Relaxed structures from a DFT study of these cases:
- rutile TiO2 with 5 Hf for Ti in 8 formula units; one quasi-random cell, stress-free
- anatase TiO2 with 5 Hf for Ti in 8 formula units; one quasi-random cell, stress-free
- α-PbO2-type TiO2 with 5 Hf for Ti in 8 formula units; one quasi-random cell, stress-free
- brookite TiO2 with 5 Hf for Ti in 8 formula units; one quasi-random cell, stress-free
- baddeleyite-type TiO2 with 5 Hf for Ti in 8 formula units; one quasi-random cell, stress-free

They can include metastable forms, forms that only their symmetry keeps from distorting, and reference structures, such as a clean host or a free molecule. Many lattices were held, and may come from another functional. Learned potentials proposed many of the starting structures, and made any amorphous part.

A crystal, started in the rutile structure (Hf5Ti3O16), relaxed in PBEsol with the lattice free:
{"group": "Imm2", "cell": {"a": 6.686, "b": 12.442, "c": 6.776}, "sites": [["Hf", "2a", 0, 0, 0.4987], ["Hf", "4d", 0, 0.1274, 0.9984], ["Hf", "4d", 0, 0.2541, 0.5067], ["O", "2a", 0, 0, 0.197], ["O", "2a", 0, 0, 0.8041], ["O", "2b", 0, 0.5, 0.1829], ["O", "2b", 0, 0.5, 0.8092], ["O", "4d", 0, 0.258, 0.8106], ["O", "4d", 0, 0.2588, 0.1942], ["O", "8e", 0.1915, 0.3842, 0.504], ["O", "8e", 0.2033, 0.1272, 0.5017], ["Ti", "2b", 0, 0.5, 0.538], ["Ti", "4d", 0, 0.3784, 0.0166]]}

A crystal, started in the rutile structure (Hf5Ti3O16), relaxed in r2SCAN+rVV10 with the lattice free:
{"group": "Imm2", "cell": {"a": 6.677, "b": 12.469, "c": 6.757}, "sites": [["Hf", "2a", 0, 0, 0.4994], ["Hf", "4d", 0, 0.1273, 0.999], ["Hf", "4d", 0, 0.254, 0.5063], ["O", "2a", 0, 0, 0.1974], ["O", "2a", 0, 0, 0.8043], ["O", "2b", 0, 0.5, 0.1851], ["O", "2b", 0, 0.5, 0.8088], ["O", "4d", 0, 0.2578, 0.8108], ["O", "4d", 0, 0.2586, 0.1944], ["O", "8e", 0.1916, 0.3839, 0.5039], ["O", "8e", 0.2034, 0.1271, 0.5019], ["Ti", "2b", 0, 0.5, 0.5347], ["Ti", "4d", 0, 0.3786, 0.0158]]}

A crystal, started in the rutile structure (Hf5Ti3O16), relaxed in LDA with the lattice free:
{"group": "Imm2", "cell": {"a": 6.637, "b": 12.362, "c": 6.708}, "sites": [["Hf", "2a", 0, 0, 0.4994], ["Hf", "4d", 0, 0.1278, 0.999], ["Hf", "4d", 0, 0.254, 0.5061], ["O", "2a", 0, 0, 0.1971], ["O", "2a", 0, 0, 0.8046], ["O", "2b", 0, 0.5, 0.187], ["O", "2b", 0, 0.5, 0.8096], ["O", "4d", 0, 0.2589, 0.811], ["O", "4d", 0, 0.259, 0.1946], ["O", "8e", 0.1917, 0.3843, 0.5036], ["O", "8e", 0.2038, 0.1271, 0.5022], ["Ti", "2b", 0, 0.5, 0.5331], ["Ti", "4d", 0, 0.3792, 0.0151]]}

A crystal, started in the columbite structure (5 Hf, 16 O and 3 Ti atoms), relaxed in PBEsol with the lattice free:
24
Lattice="0.0307 0.0055 5.0606 4.7649 5.615 0.0345 -4.83 5.669 -0.0224" pbc="T T T"
O -1.338 2.229 0.338
O -1.32 7.797 0.379
O 3.615 4.982 0.495
O -1.084 5.063 0.455
Hf -2.46 3.828 1.227
Ti -0.15 6.672 1.229
Hf 0.059 1.09 1.253
Ti 2.354 3.836 1.345
O -3.772 5.078 2.069
O 1.156 7.78 2.071
O 1.167 4.994 2.163
O 1.371 2.234 2.275
O -1.331 3.42 2.892
O -1.121 6.31 2.928
O -1.419 9.068 2.912
O 3.712 6.255 2.962
Hf 0.045 4.573 3.845
Hf 2.294 7.414 3.776
Ti -2.346 7.472 3.775
Hf -0.101 10.294 3.802
O -3.63 6.319 4.593
O 1.273 9.073 4.612
O 1.374 3.38 4.832
O 0.99 6.248 4.752

A crystal, started in the columbite structure (5 Hf, 16 O and 3 Ti atoms), loosely relaxed in r2SCAN+rVV10 with the lattice free:
24
Lattice="0.0308 0.0046 5.065 4.7636 5.6118 0.0337 -4.8209 5.6592 -0.0235" pbc="T T T"
O -1.33 2.229 0.333
O -1.083 5.057 0.449
O -1.311 7.791 0.382
O 3.613 4.983 0.491
Hf -2.455 3.823 1.226
Ti -0.139 6.659 1.23
Hf 0.059 1.092 1.256
Ti 2.359 3.833 1.344
O -3.759 5.073 2.074
O 1.159 7.776 2.073
O 1.167 4.993 2.162
O 1.363 2.238 2.282
O -1.326 3.41 2.889
O -1.118 6.297 2.93
O -1.406 9.055 2.912
O 3.707 6.247 2.96
Hf 0.046 4.563 3.843
Hf 2.295 7.406 3.778
Ti -2.34 7.462 3.78
Hf -0.091 10.283 3.803
O -3.62 6.305 4.6
O 1.274 9.06 4.618
O 1.373 3.372 4.838
O 0.999 6.234 4.756

A crystal, started in the columbite structure (5 Hf, 16 O and 3 Ti atoms), loosely relaxed in LDA with the lattice free:
24
Lattice="0.0165 -0.4062 4.9153 5.0321 5.1149 -0.4377 -5.0545 5.1294 -0.4674" pbc="T T T"
O -1.704 6.84 -0.294
O 4.162 4.223 0.023
O -0.82 4.351 0.019
O -1.687 1.723 0.174
Ti -0.358 6.111 0.762
Ti 2.753 3.493 1.04
Hf -2.323 3.536 1.052
Hf -0.198 0.965 1.294
O 1.106 7.341 1.484
O 1.348 4.767 1.738
O -3.746 4.858 1.742
O 1.28 2.241 2.044
O -1.315 7.55 1.972
O 3.73 4.967 2.285
O -1.321 5.091 2.285
O -1.22 2.452 2.504
Hf 0.156 8.843 2.701
Hf 2.256 6.295 2.95
Ti -2.764 6.325 2.977
Hf 0.262 3.765 3.206
O -4.157 5.59 4.001
O 0.784 5.58 4.127
O -3.334 3.028 4.228
O 1.746 2.937 4.357

A crystal, started in the brookite structure (5 Hf, 16 O and 3 Ti atoms), relaxed in PBEsol with the lattice free:
24
Lattice="-0.0106 0.0283 5.3512 -0.019 5.6283 0.0301 -9.619 0.032 0.0189" pbc="T T T"
O -7.413 2.085 0.167
O -7.055 4.896 0.175
Ti -3.528 2.321 0.797
Ti -1.315 5.022 0.78
O -9.576 0.762 0.993
O -4.827 3.657 0.997
O -4.607 0.949 1.736
O -0.23 3.676 1.761
Hf -8.454 2.291 1.92
Hf -6.021 5.141 1.935
O -2.571 2.263 2.508
O -2.172 4.96 2.504
O -7.414 0.694 2.841
O -7.045 3.497 2.832
Ti -1.264 3.388 3.44
Hf -3.436 0.591 3.468
O -9.618 2.013 3.667
O -4.905 4.8 3.658
O -0.253 4.693 4.443
O -4.587 1.953 4.517
Hf -8.45 0.519 4.603
Hf -6.025 3.341 4.606
O -2.26 3.438 5.173
O -2.532 0.636 5.323

A crystal, started in the brookite structure (5 Hf, 16 O and 3 Ti atoms), loosely relaxed in r2SCAN+rVV10 with the lattice free:
24
Lattice="-0.0099 0.028 5.35 -0.0172 5.6263 0.0298 -9.6127 0.029 0.0177" pbc="T T T"
O -7.402 2.076 0.167
O -7.055 4.887 0.177
Ti -3.524 2.316 0.798
Ti -1.31 5.021 0.784
O -9.57 0.763 0.99
O -4.821 3.658 0.994
O -4.609 0.953 1.738
O -0.223 3.68 1.759
Hf -8.446 2.29 1.917
Hf -6.015 5.138 1.931
O -2.562 2.254 2.507
O -2.176 4.953 2.502
O -7.403 0.697 2.841
O -7.045 3.499 2.832
Ti -1.264 3.385 3.442
Hf -3.436 0.586 3.47
O -9.612 2.007 3.664
O -4.899 4.792 3.655
O -0.247 4.689 4.439
O -4.588 1.945 4.514
Hf -8.442 0.513 4.599
Hf -6.021 3.335 4.602
O -2.262 3.444 5.17
O -2.526 0.642 5.319

A crystal, started in the brookite structure (5 Hf, 16 O and 3 Ti atoms), loosely relaxed in LDA with the lattice free:
24
Lattice="-0.0119 0.0281 5.3078 -0.0179 5.583 0.0299 -9.5602 0.0301 0.0212" pbc="T T T"
O -7.363 2.06 0.167
O -7.017 4.848 0.174
Ti -3.503 2.297 0.793
Ti -1.305 4.976 0.773
O -9.518 0.754 0.989
O -4.797 3.628 0.991
O -4.575 0.945 1.724
O -0.232 3.65 1.744
Hf -8.404 2.274 1.904
Hf -5.982 5.101 1.916
O -2.552 2.242 2.49
O -2.161 4.913 2.484
O -7.364 0.693 2.819
O -7.006 3.475 2.808
Hf -3.411 0.58 3.446
Ti -1.264 3.359 3.415
O -9.561 1.996 3.641
O -4.874 4.76 3.631
O -0.257 4.656 4.405
O -4.557 1.934 4.481
Hf -8.4 0.511 4.564
Hf -5.989 3.308 4.568
O -2.25 3.419 5.13
O -2.517 0.645 5.291

A crystal, started in the baddeleyite structure (5 Hf, 16 O and 3 Ti atoms), relaxed in PBEsol with the lattice free:
24
Lattice="-0.8715 -0.0266 5.1178 4.9901 5.0659 -0.0337 -4.9963 5.0724 -0.0175" pbc="T T T"
O 2.772 6.363 0.043
O -2.277 6.381 0.196
O -0.474 4.203 0.773
O -0.473 9.265 0.756
Hf 1.222 5.248 1.014
Ti -3.778 5.388 1.096
Ti -1.569 7.88 1.429
Hf -1.65 2.758 1.471
O -0.015 6.779 1.654
O 0.046 1.573 1.797
O 1.852 3.785 2.365
O -3.186 3.905 2.397
O 2.296 6.287 2.604
O -2.762 6.343 2.697
O -0.918 8.438 3.224
O -0.87 3.303 3.362
Ti 0.721 2.231 3.641
Hf 0.754 7.38 3.562
Hf 2.9 4.794 3.991
Hf -2.125 4.859 4.033
O -0.378 5.866 4.236
O -0.332 0.861 4.376
O 1.386 3.658 4.925
O -3.666 3.758 5.006

A crystal, started in the baddeleyite structure (5 Hf, 16 O and 3 Ti atoms), loosely relaxed in r2SCAN+rVV10 with the lattice free:
24
Lattice="-0.854 -0.0216 5.1194 4.9806 5.0604 -0.0132 -4.9945 5.0743 -0.0292" pbc="T T T"
O 2.765 6.359 0.058
O -2.271 6.375 0.2
O -0.481 4.206 0.776
O -0.486 9.265 0.766
Hf 1.217 5.238 1.025
Ti -3.779 5.381 1.084
Ti -1.573 7.862 1.439
Hf -1.644 2.752 1.467
O -0.007 6.783 1.659
O 0.058 1.578 1.792
O 1.845 3.784 2.382
O -3.176 3.911 2.393
O 2.295 6.284 2.619
O -2.746 6.353 2.698
O -0.92 8.432 3.239
O -0.867 3.302 3.363
Ti 0.732 2.251 3.641
Hf 0.758 7.388 3.575
Hf 2.912 4.801 4.01
Hf -2.11 4.871 4.032
O -0.359 5.862 4.241
O -0.31 0.864 4.372
O 1.393 3.661 4.937
O -3.65 3.761 5.001

A crystal, started in the baddeleyite structure (5 Hf, 16 O and 3 Ti atoms), loosely relaxed in LDA with the lattice free:
24
Lattice="-0.8588 -0.009 5.0491 4.9382 5.0405 -0.0123 -4.9438 5.0465 -0.0034" pbc="T T T"
O 2.752 6.342 0.063
O -2.244 6.366 0.156
O -0.501 4.236 0.813
O -0.479 9.259 0.822
Hf 1.213 5.224 1.029
Ti -3.749 5.352 1.075
Ti -1.581 7.82 1.443
Hf -1.631 2.748 1.464
O 0.002 6.789 1.618
O 0.072 1.608 1.755
O 1.791 3.762 2.392
O -3.161 3.895 2.385
O -2.691 6.321 2.622
O 2.281 6.255 2.587
O -0.945 8.355 3.246
O -0.87 3.265 3.367
Hf 0.756 7.363 3.54
Ti 0.744 2.249 3.59
Hf 2.878 4.784 3.972
Hf -2.097 4.855 3.983
O -0.333 5.803 4.163
O -0.305 0.838 4.287
O 1.373 3.654 4.92
O -3.636 3.759 4.958
